Relaxed crystal structures

Sr3Co2O5Cl2 (Ccce), relaxed in r2SCAN+U:
{"group": "Ccce", "origin": 2, "cell": {"a": 5.542, "b": 24.178, "c": 5.542}, "sites": [["Sr", "4a", 0, 0.25, 0.25], ["Sr", "8f", 0, 0.0942, 0.25], ["Co", "8f", 0, 0.6714, 0.25], ["O", "4b", 0, 0.25, 0.75], ["O", "16i", 0.2344, 0.1605, 0.5156], ["Cl", "8f", 0, 0.5457, 0.25]]}

KGaO2 (I-42d), relaxed in r2SCAN+U:
{"group": "I-42d", "cell": {"a": 5.645, "c": 7.557}, "sites": [["K", "4b", 0, 0, 0.5], ["Ga", "4a", 0, 0, 0], ["O", "8d", 0.1289, 0.25, 0.125]]}

RbCoO2 (I-42d), relaxed in r2SCAN+U:
{"group": "I-42d", "cell": {"a": 5.928, "c": 7.309}, "sites": [["Rb", "4b", 0, 0, 0.5], ["Co", "4a", 0, 0, 0], ["O", "8d", 0.1055, 0.25, 0.125]]}

SrCoO2F (Pmmm), relaxed in r2SCAN+U:
{"group": "Pmmm", "cell": {"a": 3.725, "b": 3.887, "c": 4.104}, "sites": [["Sr", "1a", 0, 0, 0], ["Co", "1h", 0.5, 0.5, 0.5], ["O", "1d", 0.5, 0, 0.5], ["O", "1g", 0, 0.5, 0.5], ["F", "1f", 0.5, 0.5, 0]]}

CoTcO3 (R3c), relaxed in r2SCAN+U:
{"group": "R3c", "cell": {"a": 5.163, "c": 13.788}, "sites": [["Co", "6a", 0, 0, 0.301], ["Tc", "6a", 0, 0, 0.0066], ["O", "18b", 0.0365, 0.3456, 0.0816]]}

KCoO2 (P3121), relaxed in r2SCAN+U:
{"group": "P3_121", "cell": {"a": 5.714, "c": 6.564}, "sites": [["K", "3b", 0.3432, 0, "5/6"], ["Co", "3a", 0.4281, 0, "1/3"], ["O", "6c", 0.4376, 0.2733, 0.1943]]}

RbCoO2 (P21/c), relaxed in r2SCAN+U:
{"group": "P2_1/c", "cell": {"a": 6.442, "b": 8.007, "c": 5.986, "beta": 114.34}, "sites": [["Rb", "4e", 0.1649, 0.075, 0.3269], ["Co", "4e", 0.3934, 0.6466, 0.4319], ["O", "4e", 0.2968, 0.0801, 0.8996], ["O", "4e", 0.3018, 0.7297, 0.1269]]}
